Relaxed point defects in YBi3O6 (R-3)

Each is one defect in a periodic cell, named by the atoms that it adds and removes. Nearby atoms may have rearranged, and its site needn't be the most stable one. Unless it was free, the lattice is the bulk crystal's, which may come from another functional.

O in place of one Bi atom (Bi17O37Y6, charge +3), loosely relaxed in r2SCAN:
60
Lattice="5.189 -8.9877 0 -5.189 -8.9877 0 0 0 -11.1238" pbc="T T T"
Y 4.927 -8.866 -11.066
O -1.425 -13.185 -10.484
O 1.893 -12.466 -10.459
O -0.305 -10.092 -10.479
O 2.886 -9.084 -10.1
Bi 1.656 -4.334 -9.755
Bi 0.896 -8.453 -9.719
Bi -2.557 -5.405 -9.724
O 0.413 -1.452 -9.527
Y 0 -11.937 -9.279
O 0.712 -16.491 -9.189
O 1.501 -6.455 -9.08
Bi 3.562 -10.977 -8.815
Bi -2.766 -9.522 -8.776
O -0.831 -4.511 -8.835
O -0.896 -7.861 -8.692
O -0.257 -16.174 -8.237
O 1.175 -10.041 -8.197
O -1.875 -11.478 -8.13
O 1.295 -13.261 -8.001
Y -0.108 -6.154 -7.439
O 0.288 -16.132 -6.967
O 3.775 -10.247 -6.794
O -3.264 -9.555 -6.689
Bi 1.161 -14.08 -6.115
Bi -2.355 -11.585 -6.029
Bi 1.54 -9.812 -6.033
O 0.868 -7.688 -6.014
O -1.931 -5.926 -6.007
O 0.963 -4.845 -5.9
Y -0.007 -0.105 -5.521
O -0.786 -13.342 -5.441
O -0.717 -10.406 -5.255
Bi 2.425 -6.368 -5.124
Bi -0.756 -3.626 -5.087
O 1.896 -12.461 -4.964
Bi -1.748 -7.998 -5.022
O 3.233 -8.65 -4.463
O -3.87 -7.662 -4.365
O 0.584 -1.899 -4.385
Y 0.037 -11.916 -3.708
O 1.799 -6.42 -3.124
O -1.301 -7.555 -2.956
O -0.546 -4.073 -3.012
O 0.939 -10.29 -2.488
O -1.798 -11.84 -2.436
Bi 2.686 -8.616 -2.368
Bi -3.72 -7.08 -2.229
Bi 0.847 -2.295 -2.225
O 0.603 -13.427 -2.089
Y -0.018 -5.978 -1.871
O -0.661 -16.314 -1.536
O 4.156 -10.284 -1.526
Bi -1.57 -13.817 -1.44
Bi 2.48 -12.45 -1.433
Bi -0.855 -9.518 -1.441
O -3.553 -9.012 -1.211
O -1.917 -5.395 -0.743
O 1.238 -4.508 -0.68
O 0.463 -7.83 -0.598

O in place of one Bi atom (Bi17O37Y6, charge -1), loosely relaxed in r2SCAN:
60
Lattice="5.189 -8.9877 0 -5.189 -8.9877 0 0 0 -11.1238" pbc="T T T"
Y 5.085 -8.82 -11
O 2.931 -8.904 -10.738
O -1.297 -13.181 -10.546
O -0.263 -10.128 -10.537
O 1.906 -12.436 -10.427
Bi 1.109 -8.347 -9.842
O -3.884 -7.606 -9.803
Bi 1.827 -4.079 -9.779
Bi -2.596 -5.594 -9.626
O 0.425 -1.385 -9.453
Y 0.09 -11.933 -9.226
O 1.567 -6.049 -9.084
Bi 3.703 -11.183 -8.756
Bi -2.707 -9.104 -8.819
O -1.296 -7.349 -8.631
O -0.823 -4.282 -8.607
O 1.202 -10.264 -8.101
O 1.267 -13.463 -7.982
O -1.777 -12.061 -7.992
Y 0.029 -6.036 -7.501
O 3.606 -8.213 -7.223
O -3.369 -8.925 -6.816
O 3.936 -6.914 -6.753
O 3.951 -10.792 -6.626
Bi 1.188 -14.268 -6.071
Bi 1.571 -9.838 -6.092
Bi -2.306 -11.827 -6.014
O 0.918 -7.619 -6.032
O -1.804 -5.944 -5.936
O 1.245 -4.799 -5.926
Y 5.086 -8.992 -5.683
O -0.487 -10.639 -5.436
O -1.158 -13.509 -5.079
Bi -1.76 -7.964 -5.103
Bi 2.512 -6.384 -5.115
Bi -0.863 -3.615 -5.132
O 1.928 -12.503 -5.041
O 3.338 -8.303 -4.375
O -3.841 -7.696 -4.368
O 0.355 -1.796 -4.407
Y 0.139 -11.977 -3.705
O 1.885 -6.209 -3.151
O -1.335 -7.374 -3.057
O -0.659 -4.018 -2.999
O 1.015 -10.39 -2.452
O -1.633 -11.757 -2.358
Bi -3.628 -7.116 -2.26
Bi 0.807 -2.198 -2.336
O 0.747 -13.511 -2.182
Bi 2.783 -8.582 -2.135
Y -0.011 -5.923 -1.899
O 4.199 -10.267 -1.585
O -0.624 -16.31 -1.543
Bi -1.58 -13.797 -1.476
O -3.564 -9.162 -1.45
Bi 2.513 -12.483 -1.352
Bi -0.768 -9.594 -1.429
O 0.515 -7.794 -0.769
O -1.865 -5.455 -0.703
O 1.404 -4.568 -0.748

O in place of one Bi atom (Bi17O37Y6, charge -3), loosely relaxed in r2SCAN:
60
Lattice="5.189 -8.9877 0 -5.189 -8.9877 0 0 0 -11.1238" pbc="T T T"
Y -0.051 -17.872 -10.996
O -1.439 -13.09 -10.572
O 2.933 -9.196 -10.589
O 1.702 -12.61 -10.48
O -0.497 -10.072 -10.339
O -3.706 -7.701 -9.933
Bi 1.694 -4.046 -9.76
O 0.531 -1.593 -9.661
Bi 0.892 -8.286 -9.612
Bi -2.624 -5.524 -9.613
O 3.557 -8.651 -9.322
Y -0.018 -11.986 -9.193
O 1.454 -6.084 -9.098
Bi 3.715 -11.019 -8.801
Bi -2.611 -9.178 -8.814
O -1.05 -7.525 -8.578
O -0.948 -4.302 -8.6
O 0.896 -13.72 -8.077
O -1.918 -11.904 -8.017
O 1.198 -10.495 -8.034
Y 0.022 -5.911 -7.369
O 4.112 -10.54 -6.76
O -3.229 -8.971 -6.756
O -0.612 -15.976 -6.43
Bi 0.777 -14.418 -6.106
O 1.34 -4.558 -6.135
Bi -2.436 -11.801 -6
Bi 1.568 -9.913 -6.016
O 0.911 -7.532 -6.021
O -1.658 -5.881 -5.817
Y -5.165 -8.947 -5.62
O -0.91 -13.205 -5.287
O -0.445 -10.352 -5.271
Bi -1.653 -7.936 -5.084
Bi 2.586 -6.438 -5.111
Bi -1.003 -3.55 -5.106
O 2.06 -11.929 -4.866
O 0.424 -1.823 -4.372
O 3.353 -8.541 -4.334
O -3.766 -7.725 -4.274
Y 0.129 -11.872 -3.705
O 1.914 -6.357 -2.976
O -0.709 -4.107 -3.026
O -1.281 -7.502 -2.932
O -1.753 -11.888 -2.48
O 0.798 -13.526 -2.311
Bi 2.82 -8.566 -2.254
Bi 0.814 -2.234 -2.313
O 0.955 -10.433 -2.199
Bi -3.587 -7.155 -2.217
Y -0.014 -5.958 -1.874
O 4.197 -10.267 -1.61
O -0.602 -16.378 -1.546
Bi -1.669 -13.823 -1.487
O -3.536 -9.23 -1.487
Bi 2.481 -12.49 -1.374
Bi -0.816 -9.533 -1.3
O 1.366 -4.564 -0.752
O 0.334 -7.768 -0.555
O -1.85 -5.417 -0.648

O in place of one Bi atom (Bi17O37Y6, charge -2, atomic moments summing to 0.9 μB), loosely relaxed in r2SCAN:
60
Lattice="5.189 -8.9877 0 -5.189 -8.9877 0 0 0 -11.1238" pbc="T T T"
Y 5.035 -8.848 -11.015
O 2.944 -8.981 -10.57
O -1.284 -13.196 -10.536
O 1.893 -12.408 -10.459
O -0.269 -10.104 -10.525
Bi 1.116 -8.377 -9.786
O -3.963 -7.625 -9.789
Bi 1.855 -4.082 -9.727
Bi -2.653 -5.573 -9.634
O 0.405 -1.478 -9.556
Y 0.09 -11.903 -9.245
O 1.604 -6.03 -8.967
Bi -2.72 -9.065 -8.836
Bi 3.735 -11.208 -8.746
O -0.862 -4.334 -8.695
O -1.377 -7.308 -8.627
O 1.098 -10.218 -8.082
O 1.271 -13.388 -7.974
O -1.784 -12.037 -8.018
Y -0.01 -6.019 -7.475
O 3.764 -8.277 -7.409
O -0.934 -16.099 -6.91
O -3.346 -8.942 -6.821
O -0.979 -1.915 -6.655
Bi 1.149 -14.18 -6.052
Bi 1.436 -9.839 -6.053
O 0.828 -7.652 -6.062
Bi -2.342 -11.799 -6.033
O 1.098 -4.661 -5.957
O -1.814 -5.893 -5.914
Y 5.127 -9.077 -5.654
O -0.56 -10.463 -5.378
O -1.058 -13.319 -5.171
O 1.825 -12.411 -5.074
Bi -1.791 -7.936 -5.109
Bi 2.495 -6.393 -5.123
Bi -0.788 -3.608 -5.082
O 3.339 -8.511 -4.41
O 0.518 -1.84 -4.358
O -3.87 -7.728 -4.345
Y 0.083 -11.932 -3.696
O 1.846 -6.314 -3.122
O -1.336 -7.385 -3.035
O -0.551 -4.009 -2.891
O 0.983 -10.324 -2.477
O -1.702 -11.802 -2.372
Bi 2.792 -8.593 -2.269
Bi -3.647 -7.12 -2.252
Bi 0.851 -2.23 -2.26
O 0.735 -13.464 -2.194
Y 0.004 -5.937 -1.871
O -0.627 -16.319 -1.568
O 4.199 -10.258 -1.625
Bi -1.603 -13.817 -1.468
Bi 2.525 -12.487 -1.377
Bi -0.761 -9.517 -1.418
O -3.548 -9.127 -1.415
O 0.488 -7.802 -0.727
O -1.883 -5.444 -0.698
O 1.437 -4.63 -0.704

Y in place of one O atom (Bi18O35Y7, charge +1), loosely relaxed in r2SCAN:
60
Lattice="5.189 -8.9877 0 -5.189 -8.9877 0 0 0 -11.1238" pbc="T T T"
O -1.561 -13.003 -10.502
O 1.81 -12.424 -10.456
O -0.442 -10.031 -10.431
O -4.142 -7.708 -10.017
Bi 0.832 -8.379 -9.661
O 3.366 -8.751 -9.551
Bi -2.567 -5.326 -9.607
Bi 1.579 -3.881 -9.614
O 0.407 -1.614 -9.509
Y -0.084 -11.895 -9.243
Bi -1.093 -15.645 -8.962
Bi -2.706 -9.243 -9.036
O 1.854 -6.021 -8.755
Bi 3.556 -10.905 -8.691
O -1.074 -7.533 -8.694
O -0.907 -4.34 -8.63
O 0.514 -13.757 -8.239
O -2.112 -11.59 -8.227
O 0.998 -10.272 -8.028
Y 0.027 -6.019 -7.39
O -0.786 -16.145 -6.965
O -3.267 -9.368 -6.901
O 3.831 -10.387 -6.676
Bi 1.085 -14.294 -6.193
Bi -2.644 -11.342 -6.109
O 0.975 -4.4 -6.086
Bi 1.355 -9.983 -5.952
O 0.756 -7.613 -5.924
Y 0.007 -17.888 -5.779
O -1.626 -5.754 -5.832
O 1.514 -12.276 -5.405
O -0.712 -10.483 -5.235
Bi 2.532 -6.301 -5.165
Bi -0.863 -3.615 -5.182
Bi -1.602 -7.812 -4.996
O -0.632 -14.094 -4.691
O -3.777 -7.441 -4.653
O 0.684 -1.747 -4.566
O 3.831 -7.938 -4.256
Y -0.072 -12.132 -3.723
Y 0.15 -15.608 -3.181
O -0.536 -4.247 -3.162
O 1.967 -6.263 -3.044
O -1.277 -7.465 -2.93
O -1.984 -12.096 -2.568
Bi 2.633 -8.52 -2.369
Bi 0.872 -2.402 -2.42
O 0.737 -13.696 -2.276
O 0.915 -10.91 -2.099
Y 0.015 -5.969 -1.9
O 4.009 -10.503 -1.566
Bi 2.443 -12.43 -1.452
Bi -0.705 -9.606 -1.407
Bi -1.878 -13.839 -1.338
O -3.572 -9.733 -1.094
Bi -2.883 -7.538 -0.985
O 0.734 -7.987 -0.809
O 1.27 -4.492 -0.695
O -1.75 -5.446 -0.53
Y 4.921 -9.25 -0.027

Y in place of one O atom (Bi18O35Y7, charge +3), loosely relaxed in r2SCAN:
60
Lattice="5.189 -8.9877 0 -5.189 -8.9877 0 0 0 -11.1238" pbc="T T T"
Y -0.045 -0.123 -11.09
O 1.894 -12.547 -10.493
O 0.696 -16.054 -10.386
O -0.788 -10.12 -10.398
O -1.448 -13.215 -10.277
Bi 1.049 -8.318 -9.753
Bi -2.686 -5.515 -9.689
O 0.534 -1.778 -9.749
Bi 1.361 -3.953 -9.552
O 3.625 -8.74 -9.484
Y 0.046 -11.905 -9.269
Bi -0.899 -15.559 -8.955
O 1.503 -6.312 -8.994
Bi -2.473 -9.378 -8.943
O -0.791 -4.392 -8.88
Bi 3.609 -10.93 -8.755
O -0.929 -7.833 -8.735
O 0.692 -13.805 -8.278
O -1.8 -11.304 -8.113
O 1.307 -10.581 -7.978
Y -0.213 -6.113 -7.508
O -0.029 -16.19 -7.071
O 4.029 -10.573 -6.685
O -3.068 -9.402 -6.655
O -2.049 -6.097 -6.259
Bi 1.028 -14.399 -6.191
Bi -2.441 -11.373 -6.066
O 0.843 -4.602 -6.075
Bi 1.496 -10.091 -5.915
O 0.398 -7.521 -5.794
Y -5.119 -8.947 -5.715
Bi 2.176 -6.294 -5.3
O -0.65 -10.507 -5.191
O 1.727 -12.066 -5.052
Bi -0.819 -3.503 -5.148
Bi -1.7 -7.915 -5.032
O -1.015 -13.83 -4.698
O 0.543 -1.866 -4.452
O 3.613 -8.116 -4.44
O -3.999 -7.349 -4.412
Y -0.017 -12.104 -3.644
Y -0.483 -15.459 -3.401
O 1.951 -6.312 -3.154
O -0.354 -4.101 -3.027
O -1.38 -7.238 -2.918
Bi 2.533 -8.592 -2.421
O 0.637 -13.791 -2.277
Bi 0.772 -2.388 -2.317
O -1.778 -11.797 -2.112
O 0.955 -10.946 -1.895
Bi -3.185 -7.054 -1.771
Y 0.119 -5.978 -1.83
O 4.08 -10.486 -1.464
Bi 2.465 -12.365 -1.444
Bi -0.889 -9.732 -1.352
Bi -1.785 -13.694 -1.12
O -3.186 -9.092 -0.984
O 0.709 -7.896 -0.765
O -1.864 -5.821 -0.612
O 1.224 -4.401 -0.567

Y in place of one O atom (Bi18O35Y7, charge +2, atomic moments summing to 0.7 μB), loosely relaxed in r2SCAN:
60
Lattice="5.189 -8.9877 0 -5.189 -8.9877 0 0 0 -11.1238" pbc="T T T"
Y 4.989 -9.283 -11.084
O -1.573 -12.981 -10.512
O 1.795 -12.438 -10.457
O -0.455 -10.027 -10.419
O -4.108 -7.726 -10.044
Bi 0.854 -8.385 -9.681
O 3.368 -8.767 -9.588
Bi -2.603 -5.328 -9.593
Bi 1.586 -3.883 -9.595
O 0.391 -1.679 -9.517
Y -0.087 -11.901 -9.247
Bi -2.642 -9.237 -8.989
Bi -1.104 -15.659 -8.948
Bi 3.54 -10.937 -8.677
O -1.063 -7.572 -8.675
O 1.869 -6.036 -8.717
O -0.934 -4.351 -8.604
O 0.532 -13.772 -8.263
O -2.105 -11.578 -8.227
O 1.008 -10.261 -8.052
Y 0.017 -6.035 -7.385
O -0.742 -16.16 -6.97
O -3.254 -9.37 -6.87
O 3.801 -10.374 -6.668
Bi 1.08 -14.295 -6.202
Bi -2.63 -11.344 -6.1
Bi 1.368 -9.99 -5.984
O 0.97 -4.49 -5.993
O 0.738 -7.607 -5.881
Y -0.004 -17.889 -5.753
O -1.654 -5.756 -5.835
O 1.521 -12.259 -5.436
O -0.727 -10.491 -5.258
Bi -0.882 -3.651 -5.164
Bi 2.473 -6.285 -5.134
Bi -1.617 -7.825 -5.003
O -0.622 -14.058 -4.671
O -3.788 -7.415 -4.652
O 0.718 -1.747 -4.555
O 3.838 -7.97 -4.172
Y -0.04 -12.091 -3.741
Y 0.141 -15.554 -3.225
O -0.648 -4.22 -3.108
O 1.928 -6.222 -3.045
O -1.28 -7.499 -2.933
O -1.941 -12.074 -2.525
Bi 2.55 -8.714 -2.403
Bi 0.878 -2.372 -2.443
O 0.822 -13.63 -2.289
O 1.023 -10.728 -2.24
Y 0.007 -5.983 -1.911
O 4.064 -10.283 -1.708
Bi 2.474 -12.472 -1.45
Bi -0.762 -9.62 -1.397
Bi -1.908 -13.822 -1.33
O -3.52 -9.758 -1.092
Bi -2.908 -7.529 -1.008
O 0.722 -8.01 -0.833
O 1.266 -4.515 -0.683
O -1.808 -5.437 -0.565

Y in place of one O atom (Bi18O35Y7, charge +4, atomic moments summing to 0.7 μB), loosely relaxed in r2SCAN:
60
Lattice="5.189 -8.9877 0 -5.189 -8.9877 0 0 0 -11.1238" pbc="T T T"
Y -5.121 -9.094 -11.01
O 1.755 -12.648 -10.547
O 0.628 -15.975 -10.421
O -0.748 -10.137 -10.379
O -1.529 -13.215 -10.24
O 0.506 -1.834 -9.772
Bi 1.058 -8.347 -9.742
Bi -2.77 -5.547 -9.692
O 3.647 -8.741 -9.508
Bi 1.351 -3.975 -9.525
Y 0.013 -11.946 -9.246
O 1.472 -6.326 -9.003
Bi -0.963 -15.577 -8.939
Bi -2.426 -9.393 -8.914
Bi 3.608 -10.989 -8.778
O -0.854 -4.368 -8.834
O -0.871 -7.922 -8.632
O 0.7 -13.856 -8.292
O -1.837 -11.335 -8.097
O 1.298 -10.612 -8.008
Y -0.228 -6.111 -7.514
O -0.077 -16.198 -7.056
O 4.03 -10.601 -6.713
O -3.087 -9.411 -6.632
O -2.054 -6.104 -6.251
Bi 1.016 -14.436 -6.182
Bi -2.459 -11.374 -6.052
O 0.858 -4.619 -6.075
Bi 1.488 -10.084 -5.976
O 0.389 -7.497 -5.754
Y -5.149 -8.949 -5.704
Bi 2.132 -6.268 -5.261
O -0.635 -10.51 -5.221
Bi -0.864 -3.503 -5.19
O 1.778 -12.02 -5.063
Bi -1.707 -7.928 -5.056
O -0.975 -13.82 -4.662
O 0.538 -1.879 -4.485
O -4.033 -7.31 -4.443
O 3.631 -8.187 -4.302
Y 0.016 -12.063 -3.676
Y -0.506 -15.437 -3.388
O 1.974 -6.258 -3.121
O -0.439 -4.048 -2.998
O -1.379 -7.272 -2.925
Bi 2.516 -8.774 -2.4
Bi 0.741 -2.356 -2.383
O 0.829 -13.726 -2.337
O -1.695 -11.811 -2.069
O 1.123 -10.818 -2.043
Bi -3.177 -7.072 -1.801
Y 0.123 -5.987 -1.844
O 4.261 -10.094 -1.651
Bi 2.436 -12.483 -1.466
Bi -0.898 -9.696 -1.316
Bi -1.823 -13.684 -1.096
O -3.041 -9.013 -0.833
O 0.64 -7.901 -0.743
O -1.916 -5.773 -0.677
O 1.249 -4.435 -0.568

Bi in place of one O atom (Bi19O35Y6, charge +1), loosely relaxed in r2SCAN:
60
Lattice="5.189 -8.9877 0 -5.189 -8.9877 0 0 0 -11.1238" pbc="T T T"
O 1.039 -15.925 -10.886
O -1.284 -13.393 -10.462
O 1.901 -12.463 -10.388
O -0.687 -10.214 -10.343
O 3.316 -9.06 -9.984
Bi 3.362 -6.622 -10.044
Bi -2.658 -5.563 -9.841
Bi 1.283 -3.895 -9.662
Bi 0.633 -8.609 -9.611
O 0.529 -1.634 -9.604
Y -0.024 -12.073 -9.163
O 1.572 -6.154 -8.977
Bi 3.537 -10.821 -8.771
O -0.635 -4.476 -8.832
Bi -2.693 -9.466 -8.593
O -1.058 -7.828 -8.391
O 0.791 -13.981 -8.071
O 1.283 -10.507 -8.072
O -1.782 -11.4 -7.924
Bi -0.112 -16.12 -7.812
Y -0.011 -6.116 -7.395
O 3.808 -9.631 -6.918
O -3.279 -9.559 -6.514
O 1.143 -7.669 -6.171
Bi 1.736 -9.75 -6
Bi 1.116 -14.21 -5.768
Bi -2.389 -11.547 -5.82
O -1.598 -5.753 -5.779
O 1.102 -4.842 -5.826
Y -5.106 -9.076 -5.222
O -0.836 -13.354 -5.053
Bi 2.574 -6.278 -5.094
Bi -0.827 -3.763 -5.073
Bi -1.699 -7.932 -4.963
O 1.975 -12.396 -4.862
O -0.813 -10.337 -4.936
O -3.791 -7.458 -4.505
O 3.246 -8.794 -4.311
O 0.73 -1.896 -4.288
Y 0.136 -11.87 -3.643
O -0.604 -4.234 -3.071
O 1.871 -6.492 -3.031
O -1.21 -7.61 -2.931
O -1.708 -11.847 -2.289
Bi 2.705 -8.559 -2.276
Bi 0.955 -2.407 -2.188
O 0.618 -13.62 -2.121
O 1.122 -10.6 -2.111
Bi -3.697 -6.79 -1.949
O -0.609 -16.587 -1.777
Y -0.031 -6.027 -1.806
Bi -1.555 -13.803 -1.492
Bi 2.558 -12.24 -1.377
O 4.225 -10.483 -1.418
Bi -0.984 -9.561 -1.397
O -3.351 -9.409 -1.348
O -1.954 -5.471 -0.774
O 1.153 -4.483 -0.6
O 0.174 -7.83 -0.485
Y -5.08 -9.029 -0.036

Bi in place of one O atom (Bi19O35Y6, charge +3), loosely relaxed in r2SCAN:
60
Lattice="5.189 -8.9877 0 -5.189 -8.9877 0 0 0 -11.1238" pbc="T T T"
Y -5.105 -8.995 -11.014
O 1.692 -12.686 -10.533
O -0.627 -10.128 -10.352
O -1.468 -13.204 -10.252
O 0.734 -15.994 -10.205
Bi 1.011 -8.34 -9.673
Bi -2.748 -5.577 -9.702
O 0.496 -1.698 -9.708
O 3.579 -8.576 -9.646
Bi 1.485 -4.004 -9.55
Y 0.038 -11.939 -9.17
Bi -0.991 -15.588 -8.852
O 1.484 -6.202 -8.946
Bi 3.704 -11.083 -8.814
Bi -2.464 -9.382 -8.832
O -0.811 -4.248 -8.771
O -0.978 -7.761 -8.714
O 0.816 -13.782 -8.116
O -1.861 -11.388 -8.073
O 1.219 -10.428 -8.028
Y -0.262 -6.048 -7.488
O -0.269 -16.211 -6.919
O 4.169 -10.735 -6.762
O -3.025 -9.178 -6.714
Bi 0.98 -14.356 -6.081
O -2.056 -5.979 -6.145
Bi -2.476 -11.495 -5.999
Bi 1.429 -10.047 -5.984
O 0.851 -4.597 -6.023
O 0.47 -7.54 -5.911
Y -5.085 -9.05 -5.748
O 1.618 -12.157 -5.315
Bi 2.251 -6.163 -5.287
O -1.35 -13.219 -5.237
O -0.673 -10.37 -5.2
Bi -0.907 -3.539 -5.165
Bi -1.615 -7.986 -5.122
O 0.446 -1.931 -4.421
O 3.469 -8.538 -4.343
O -3.959 -7.849 -4.107
Y -0.034 -12.102 -3.755
Bi -0.615 -15.839 -3.351
O 1.919 -6.257 -3.178
O -1.221 -7.407 -2.91
O -0.508 -4.057 -2.918
O 0.872 -13.644 -2.398
O 1.191 -10.728 -2.36
Bi 2.512 -8.936 -2.337
Bi 0.725 -2.368 -2.344
O -1.661 -11.811 -2.112
Bi -3.108 -7.099 -1.953
Y 0.158 -6.004 -1.813
O 4.215 -10.152 -1.541
Bi 2.463 -12.553 -1.449
Bi -0.891 -9.699 -1.298
Bi -1.718 -13.699 -1.138
O -3.053 -9.026 -0.926
O 0.663 -7.926 -0.696
O -1.865 -5.665 -0.685
O 1.332 -4.46 -0.583

Bi in place of one O atom (Bi19O35Y6, charge +2, atomic moments summing to 0.7 μB), loosely relaxed in r2SCAN:
60
Lattice="5.189 -8.9877 0 -5.189 -8.9877 0 0 0 -11.1238" pbc="T T T"
Y 5.161 -8.979 -11.106
O 1.687 -12.7 -10.495
O -0.644 -10.141 -10.356
O -1.475 -13.212 -10.257
O 0.703 -15.997 -10.235
O 0.458 -1.687 -9.781
Bi 0.984 -8.352 -9.699
Bi -2.731 -5.579 -9.684
Bi 1.456 -4.002 -9.561
O 3.591 -8.613 -9.545
Y 0.025 -11.94 -9.156
O 1.479 -6.21 -8.992
Bi -2.498 -9.39 -8.853
Bi -0.976 -15.588 -8.843
Bi 3.692 -11.043 -8.828
O -0.804 -4.265 -8.791
O -0.973 -7.781 -8.709
O 0.793 -13.76 -8.084
O -1.886 -11.391 -8.078
O 1.186 -10.418 -7.997
Y -0.223 -6.057 -7.483
O -0.194 -16.177 -6.919
O -0.983 -1.724 -6.798
O -3.019 -9.206 -6.742
Bi 0.985 -14.349 -6.059
O -2.013 -5.948 -6.141
Bi -2.438 -11.486 -5.982
O 0.907 -4.589 -6.048
Bi 1.441 -10.011 -5.948
O 0.536 -7.522 -5.919
Y -5.059 -9.041 -5.756
O -1.262 -13.206 -5.285
Bi 2.3 -6.164 -5.266
O 1.681 -12.109 -5.225
Bi -0.892 -3.547 -5.187
O -0.637 -10.37 -5.148
Bi -1.605 -7.96 -5.106
O 3.56 -8.468 -4.404
O 0.447 -1.92 -4.439
O -3.873 -7.802 -4.174
Y 0 -12.129 -3.71
Bi -0.549 -15.857 -3.293
O 1.882 -6.204 -3.172
O -1.195 -7.401 -2.961
O -0.529 -4.066 -2.963
O 0.936 -13.689 -2.399
Bi 2.371 -8.856 -2.447
Bi 0.683 -2.353 -2.355
O -1.692 -11.865 -2.13
O 1.078 -10.838 -2.077
Bi -3.085 -7.114 -1.915
Y 0.119 -5.991 -1.823
O 4.135 -10.184 -1.62
Bi 2.459 -12.508 -1.406
Bi -0.897 -9.749 -1.312
Bi -1.754 -13.736 -1.137
O -3.163 -9.087 -0.954
O 0.604 -7.943 -0.724
O -1.83 -5.685 -0.604
O 1.316 -4.474 -0.584

Bi in place of one O atom (Bi19O35Y6, charge +4, atomic moments summing to 0.8 μB), relaxed in r2SCAN:
60
Lattice="5.189 -8.9877 0 -5.189 -8.9877 0 0 0 -11.1238" pbc="T T T"
Y -5.026 -9.026 -10.919
O 1.652 -12.733 -10.551
O -0.655 -10.137 -10.361
O 0.623 -15.898 -10.298
O -1.486 -13.243 -10.221
Bi 1.018 -8.377 -9.67
Bi -2.853 -5.592 -9.689
O 0.488 -1.781 -9.685
O 3.62 -8.602 -9.612
Bi 1.464 -4.02 -9.535
Y 0.024 -11.943 -9.191
O 1.449 -6.248 -8.954
Bi -1.059 -15.599 -8.846
Bi 3.683 -11.13 -8.82
Bi -2.425 -9.422 -8.782
O -0.828 -4.27 -8.81
O -0.905 -7.896 -8.603
O 0.825 -13.789 -8.141
O 1.215 -10.436 -8.053
O -1.839 -11.406 -8.042
Y -0.303 -6.063 -7.528
O -0.211 -16.238 -6.961
O 4.129 -10.773 -6.75
O -3.024 -9.266 -6.657
O -2.099 -6.043 -6.207
Bi 0.991 -14.378 -6.114
O 0.79 -4.6 -6.059
Bi -2.443 -11.519 -5.955
Bi 1.436 -10.068 -6.01
O 0.421 -7.499 -5.869
Y -5.097 -9.076 -5.774
O 1.634 -12.155 -5.382
Bi 2.121 -6.155 -5.304
O -0.662 -10.387 -5.199
Bi -0.939 -3.515 -5.17
O -1.337 -13.264 -5.088
Bi -1.635 -8 -5.114
O 0.469 -1.944 -4.441
O 3.493 -8.542 -4.28
O -4.022 -7.759 -4.211
Y 0.032 -12.076 -3.749
Bi -0.623 -15.779 -3.479
O 1.878 -6.224 -3.195
O -1.309 -7.303 -2.924
O -0.539 -3.99 -2.84
O 1.038 -13.63 -2.493
O 1.354 -10.648 -2.523
Bi 0.747 -2.346 -2.352
Bi 2.547 -8.927 -2.275
O -1.553 -11.82 -2.048
Bi -3.158 -7.018 -1.927
Y 0.149 -5.998 -1.809
O 4.344 -10.031 -1.535
Bi 2.551 -12.552 -1.434
Bi -0.923 -9.651 -1.282
Bi -1.723 -13.695 -1.11
O -2.98 -8.95 -0.835
O 0.613 -7.908 -0.694
O -1.905 -5.639 -0.717
O 1.348 -4.442 -0.586

Bi in place of one Y atom (Bi19O36Y5, charge +2), loosely relaxed in r2SCAN:
60
Lattice="5.189 -8.9877 0 -5.189 -8.9877 0 0 0 -11.1238" pbc="T T T"
Bi 0.001 -0.003 -11.121
O -1.362 -13.362 -10.434
O 1.881 -12.483 -10.432
O -0.504 -10.114 -10.434
O 3.522 -8.847 -9.787
O -4.233 -7.587 -9.822
O 0.722 -1.5 -9.766
Bi 0.829 -8.322 -9.736
Bi -2.429 -5.549 -9.736
Bi 1.603 -4.115 -9.733
Y 0.002 -11.985 -9.26
O -0.989 -7.414 -8.907
O 1.741 -6.141 -8.897
O -0.731 -4.418 -8.911
Bi -0.878 -15.585 -8.823
Bi 3.567 -10.943 -8.82
Bi -2.678 -9.425 -8.809
O 0.486 -13.868 -8.104
O -1.89 -11.473 -8.113
O 1.393 -10.609 -8.117
Y 0 -5.991 -7.401
O -0.588 -16.13 -6.761
O 3.898 -10.449 -6.753
O -3.28 -9.392 -6.746
Bi 0.819 -14.319 -6.002
Bi -2.431 -11.536 -6.006
Bi 1.604 -10.109 -6.007
O 0.673 -7.565 -5.91
O -1.717 -5.805 -5.934
O 1.031 -4.601 -5.944
Y 0 -0.003 -5.563
O -1.031 -13.376 -5.18
O 1.715 -12.176 -5.194
O -0.672 -10.415 -5.215
Bi -1.602 -7.869 -5.117
Bi 2.43 -6.445 -5.117
Bi -0.818 -3.661 -5.12
O 3.28 -8.587 -4.376
O -3.897 -7.536 -4.369
O 0.583 -1.85 -4.361
Y 0.002 -11.987 -3.722
O -1.389 -7.372 -3.007
O 1.891 -6.509 -3.01
O -0.487 -4.111 -3.016
Bi 2.674 -8.554 -2.313
Bi -3.563 -7.033 -2.306
Bi 0.877 -2.399 -2.3
O 0.732 -13.559 -2.211
O -1.736 -11.835 -2.224
O 0.991 -10.562 -2.221
Y -0.001 -5.995 -1.863
O -0.716 -16.481 -1.359
Bi -1.601 -13.862 -1.39
Bi 2.431 -12.431 -1.385
Bi -0.827 -9.66 -1.389
O 4.238 -10.393 -1.301
O -3.521 -9.129 -1.335
O 0.507 -7.864 -0.689
O -1.879 -5.496 -0.689
O 1.364 -4.617 -0.69
